Relaxed structures: Pm-3m YPd3(111) on Pm-3m ScPd3(111)

1 cell of YPd3(111) on 1 of ScPd3(111), with [01-1] along [10-1]; the film is strained by −2.9% and −2.9% in the plane and +2.4% along its normal. The learned potential PET-MAD placed the film on the substrate, for up to three pairs of terminations. DFT then relaxed up to 6 Å on each side of the interface, with the rest of the substrate held and the rest of the film rigid, and the same atoms of each slab alone.

The interface (33 Pd, 6 Sc and 5 Y atoms), relaxed in r2SCAN+rVV10:
44
Lattice="5.6084 0 0 -2.8042 4.857 0 0 0 38.4" pbc="T T F"
Pd -0.003 1.642 7.484
Pd -1.388 4.039 7.485
Pd 1.379 4.04 7.487
Sc 2.801 1.623 7.56
Pd 1.398 0.812 9.747
Pd 4.206 0.811 9.747
Sc -0.006 3.239 9.718
Pd 2.8 3.243 9.747
Sc 0 0 12.025
Pd 2.804 0 12.025
Pd -1.402 2.429 12.025
Pd 1.402 2.429 12.025
Pd 0 1.619 14.314
Sc 2.804 1.619 14.314
Pd -1.402 4.048 14.314
Pd 1.402 4.048 14.314
Pd 1.401 0.809 16.59
Pd 4.207 0.807 16.591
Sc -0.002 3.236 16.59
Pd 2.803 3.237 16.59
Sc 5.605 0 18.879
Pd -1.393 2.436 18.856
Pd 1.383 2.436 18.856
Pd -0.005 4.841 18.856
Pd -0.008 1.604 21.189
Y 2.797 1.617 21.219
Pd -1.424 4.055 21.191
Pd 1.406 4.053 21.19
Pd 1.393 0.806 23.609
Pd 4.199 0.807 23.61
Y -0.007 3.236 23.591
Pd 2.797 3.238 23.61
Pd 1.391 2.428 26.009
Pd 4.195 2.428 26.009
Pd -0.011 4.856 26.009
Y 2.793 4.856 26.009
Pd -0.016 1.632 28.424
Y 2.791 1.619 28.373
Pd -1.406 4.04 28.423
Pd 1.376 4.04 28.424
Pd 1.386 0.81 30.727
Pd 4.189 0.813 30.726
Pd 2.788 3.236 30.728
Y -0.018 3.243 30.959

The strained slab of Pm-3m YPd3(111) alone (15 Pd and 5 Y atoms), relaxed in r2SCAN+rVV10:
20
Lattice="5.6084 0 0 -2.8042 4.857 0 0 0 23.04" pbc="T T F"
Y 2.811 1.603 6.623
Pd 0.004 1.599 6.784
Pd -1.408 4.039 6.784
Pd 1.41 4.035 6.784
Pd 1.416 0.801 9.111
Pd 4.201 0.799 9.112
Y 0.001 3.224 9.137
Pd 2.807 3.21 9.111
Pd 1.403 2.413 11.52
Pd 4.207 2.413 11.52
Pd 0.001 4.842 11.52
Y 2.805 4.842 11.52
Pd -0.003 1.618 13.935
Y 2.803 1.604 13.883
Pd -1.394 4.026 13.934
Pd 1.388 4.026 13.934
Pd 1.399 0.795 16.238
Pd 4.201 0.798 16.237
Pd 2.801 3.221 16.238
Y -0.005 3.228 16.47
